Relaxed structures: P-3m1 Hf2N2S(0001) on Fd-3m Ge(111)

4 cells of Hf2N2S(0001) on 3 of Ge(111), with [2-1-10] along [1-21]; the film is strained by −3.0% and −3.0% in the plane and +2.2% along its normal. The learned potential PET-MAD placed the film on the substrate, for up to three pairs of terminations. DFT then relaxed up to 6 Å on each side of the interface, with the rest of the substrate held and the rest of the film rigid, and the same atoms of each slab alone.

The strained slab of P-3m1 Hf2N2S(0001) alone (32 Hf, 32 N and 16 S atoms), relaxed in r2SCAN+rVV10:
80
Lattice="0 6.9296 0 -6.0012 -3.4648 0 0 0 38.4" pbc="T T F"
N -5.992 -1.157 6.909
N -2.991 0.575 6.909
N -5.992 2.308 6.909
N -2.991 4.04 6.909
Hf -3.992 -1.157 7.487
Hf -0.991 0.575 7.487
Hf -3.992 2.308 7.487
Hf -0.991 4.04 7.487
S -4.992 0.574 9.388
S -1.991 2.307 9.388
S -4.992 4.039 9.388
S -1.991 5.772 9.388
Hf -5.992 -1.157 11.308
Hf -2.991 0.575 11.308
Hf -5.992 2.307 11.308
Hf -2.991 4.04 11.308
N -3.991 -1.157 11.793
N -0.991 0.575 11.793
N -3.991 2.307 11.793
N -0.991 4.04 11.793
N -5.992 -1.158 13.524
N -2.991 0.575 13.524
N -5.992 2.307 13.524
N -2.991 4.04 13.524
Hf -3.991 -1.157 14.013
Hf -0.99 0.576 14.013
Hf -3.991 2.308 14.013
Hf -0.99 4.041 14.013
S -4.99 0.573 15.926
S -1.989 2.305 15.926
S -4.99 4.037 15.926
S -1.989 5.77 15.926
Hf -5.992 -1.158 17.838
Hf -2.991 0.574 17.838
Hf -5.992 2.307 17.838
Hf -2.991 4.039 17.838
N -3.991 -1.158 18.328
N -0.991 0.575 18.328
N -3.991 2.307 18.328
N -0.991 4.039 18.328
N -5.992 -1.158 20.058
N -2.991 0.575 20.058
N -5.992 2.307 20.058
N -2.991 4.04 20.058
Hf -3.991 -1.157 20.547
Hf -0.99 0.576 20.547
Hf -3.991 2.308 20.547
Hf -0.99 4.041 20.547
S -4.99 0.573 22.46
S -1.989 2.305 22.46
S -4.99 4.037 22.46
S -1.989 5.77 22.46
Hf -5.992 -1.158 24.372
Hf -2.991 0.574 24.372
Hf -5.992 2.307 24.372
Hf -2.991 4.039 24.372
N -3.991 -1.158 24.861
N -0.991 0.575 24.861
N -3.991 2.307 24.861
N -0.991 4.039 24.861
N -5.992 -1.158 26.592
N -2.991 0.575 26.592
N -5.992 2.307 26.592
N -2.991 4.04 26.592
Hf -3.992 -1.157 27.084
Hf -0.992 0.576 27.084
Hf -3.992 2.308 27.084
Hf -0.992 4.04 27.084
S -4.986 0.574 28.992
S -1.986 2.307 28.992
S -4.986 4.039 28.992
S -1.986 5.771 28.992
Hf -5.994 -1.158 30.903
Hf -2.993 0.575 30.903
Hf -5.994 2.307 30.903
Hf -2.993 4.04 30.903
N -3.993 -1.157 31.493
N -0.993 0.576 31.493
N -3.993 2.308 31.493
N -0.993 4.04 31.493
